Relaxed structures: Fm-3m Th(111) on P21/c MoO2(10-1)

10 cells of Th(111) on 4 of MoO2(10-1), with [01-1] along [111]; the film is strained by +4.1% and −4.7% in the plane and +0.1% along its normal. The learned potential PET-MAD placed the film on the substrate, for up to three pairs of terminations. DFT then relaxed up to 6 Å on each side of the interface, with the rest of the substrate held and the rest of the film rigid, and the same atoms of each slab alone.

The interface (Mo40O80Th40), relaxed in r2SCAN+rVV10:
160
Lattice="4.8651 5.5687 0 -9.7303 11.1374 0 0 0 35.84" pbc="T T F"
O -2.363 3.88 6.805
O 2.502 3.88 6.805
O -7.228 9.448 6.805
O -2.363 9.448 6.805
O -1.861 6.764 7.103
O 3.004 6.764 7.103
O -6.726 12.333 7.103
O -1.861 12.333 7.103
Mo -2.42 5.237 8.123
Mo 2.446 5.237 8.123
Mo -7.285 10.806 8.123
Mo -2.42 10.806 8.123
Mo -2.364 8.215 8.27
Mo 2.501 8.215 8.27
Mo -7.229 13.784 8.27
Mo -2.364 13.783 8.27
O -3.52 6.735 8.996
O 1.345 6.735 8.996
O -8.385 12.303 8.996
O -3.52 12.303 8.996
O 1.301 3.983 9.159
O -3.564 9.552 9.159
O 1.301 9.552 9.159
O -3.564 15.12 9.159
O -1.079 5.324 9.421
O 3.786 5.324 9.421
O -5.944 10.893 9.421
O -1.079 10.893 9.421
O -0.999 2.633 9.546
O -5.864 8.202 9.546
O -0.999 8.202 9.546
O -5.864 13.77 9.546
Mo 0.01 1.041 10.53
Mo -4.855 6.609 10.53
Mo 0.01 6.609 10.53
Mo -4.855 12.178 10.53
Mo -0.041 4.136 10.651
Mo -4.906 9.704 10.651
Mo -0.041 9.704 10.651
Mo -4.906 15.273 10.651
O 0.969 2.561 11.51
O -3.896 8.13 11.51
O 0.969 8.13 11.51
O -3.896 13.698 11.51
O -3.783 5.424 11.67
O 1.082 5.424 11.67
O -8.648 10.992 11.67
O -3.783 10.992 11.67
O -1.377 6.765 11.849
O 3.488 6.765 11.849
O -6.242 12.334 11.849
O -1.377 12.334 11.849
O -1.464 4.048 12.007
O 3.401 4.048 12.007
O -6.33 9.617 12.007
O -1.464 9.617 12.007
Mo -2.471 8.04 12.91
Mo 2.395 8.04 12.91
Mo -7.336 13.609 12.91
Mo -2.471 13.609 12.91
Mo -2.395 5.574 13.073
Mo 2.471 5.574 13.073
Mo -7.26 11.142 13.073
Mo -2.395 11.142 13.073
O -3.397 3.988 13.996
O 1.46 4.003 13.964
O -8.254 9.569 13.966
O -3.414 9.56 13.957
O -3.534 6.851 14.101
O 1.356 6.863 14.117
O -8.383 12.423 14.098
O -3.488 12.424 14.098
O -1.082 2.618 14.293
O -5.951 8.192 14.305
O -1.104 8.23 14.289
O -5.918 13.772 14.256
O -0.981 5.508 14.411
O -5.807 11.056 14.4
O 3.882 5.499 14.469
O -1.007 11.034 14.503
Mo 0.014 3.926 15.328
Mo -4.821 9.49 15.326
Mo -0.043 7.027 15.411
Mo 0.027 9.471 15.398
Mo -4.857 12.58 15.427
Mo -4.834 15.043 15.357
Mo -0.004 1.438 15.456
Mo -4.908 7.003 15.499
O -3.952 5.456 16.402
O 0.83 5.493 16.424
O -8.768 11.001 16.404
O -3.903 11.036 16.368
O 1.059 2.754 16.511
O -3.782 8.263 16.502
O -3.832 13.805 16.583
O -1.4 4.12 16.692
O -6.271 9.72 16.672
O -6.219 15.087 16.709
O 0.936 8.153 16.78
O -6.285 12.488 16.755
O -1.334 9.636 16.861
O -1.495 6.887 16.975
O -1.367 12.552 17.104
O 3.716 6.848 17.157
Mo -7.256 11.096 17.727
Mo -2.579 5.247 17.849
Mo -2.502 10.89 17.786
Mo -7.334 13.805 17.848
Mo -2.198 2.856 17.935
Mo -7.31 8.642 17.91
Mo -2.514 8.486 17.975
Mo 2.813 5.181 18.054
Th 0.25 6.446 18.482
O -3.952 9.725 18.758
O 1.166 4.252 18.864
O -3.582 6.854 18.902
O 1.272 9.419 19.067
O -8.518 10.014 19.069
O -3.238 12.5 19.062
O -6.484 12.314 19.232
O 2.358 6.876 19.45
Th -0.254 0.647 19.724
Th -5.7 7.205 19.756
Th -4.81 13.749 20.088
Th -0.34 9.63 20.588
Th -1.799 3.528 20.726
Th -3.426 10.396 20.744
Th 1.695 3.332 20.754
Th -2.345 6.855 20.837
Th -6.813 10.555 20.791
Th 2.495 7.038 23.346
Th -4.304 8.28 23.434
Th -8.65 12.177 23.407
Th -2.791 14.313 23.386
Th -6.137 15.039 23.393
Th 0.123 4.433 23.508
Th -3.273 4.891 23.503
Th -1.787 11.116 23.49
Th -5.176 11.687 23.482
Th -0.818 7.744 23.567
Th -0.393 2.41 26.326
Th 2.04 5.194 26.326
Th -1.366 5.751 26.326
Th -4.771 6.308 26.326
Th 1.067 8.535 26.326
Th -2.339 9.092 26.326
Th -5.745 9.649 26.326
Th -3.312 12.433 26.326
Th -6.717 12.99 26.326
Th -4.285 15.774 26.326
Th 1.133 3.547 29.128
Th -2.273 4.104 29.128
Th 3.565 6.331 29.128
Th 0.16 6.888 29.128
Th -3.246 7.445 29.128
Th -6.652 8.002 29.128
Th -0.813 10.229 29.128
Th -4.219 10.786 29.128
Th -7.625 11.343 29.128
Th -5.192 14.127 29.128

The strained slab of Fm-3m Th(111) alone (Th40), relaxed in r2SCAN+rVV10:
40
Lattice="4.8651 5.5687 0 -9.7303 11.1374 0 0 0 21.6" pbc="T T F"
Th 1.535 3.095 6.526
Th -1.871 3.651 6.525
Th 3.966 5.878 6.525
Th 0.561 6.436 6.525
Th -2.844 6.992 6.526
Th -6.25 7.549 6.526
Th -0.412 9.777 6.526
Th -3.818 10.334 6.525
Th -7.223 10.89 6.526
Th -4.79 13.675 6.526
Th 0.943 1.175 9.332
Th 3.376 3.959 9.333
Th -0.029 4.516 9.332
Th -3.435 5.073 9.332
Th 2.403 7.3 9.332
Th -1.003 7.857 9.333
Th -4.409 8.414 9.332
Th -7.814 8.971 9.333
Th -1.975 11.199 9.333
Th -5.382 11.755 9.332
Th -0.575 2.571 12.199
Th 1.857 5.355 12.199
Th -1.548 5.912 12.199
Th -4.954 6.469 12.199
Th 0.884 8.696 12.199
Th -2.522 9.253 12.199
Th -5.927 9.81 12.199
Th -3.495 12.594 12.199
Th -6.9 13.151 12.199
Th -4.468 15.935 12.199
Th 0.95 3.708 15.001
Th -2.456 4.264 15.001
Th 3.382 6.492 15.001
Th -0.023 7.049 15.001
Th -3.429 7.606 15.001
Th -6.834 8.162 15.001
Th -0.996 10.39 15.001
Th -4.402 10.947 15.001
Th -7.807 11.504 15.001
Th -5.375 14.288 15.001
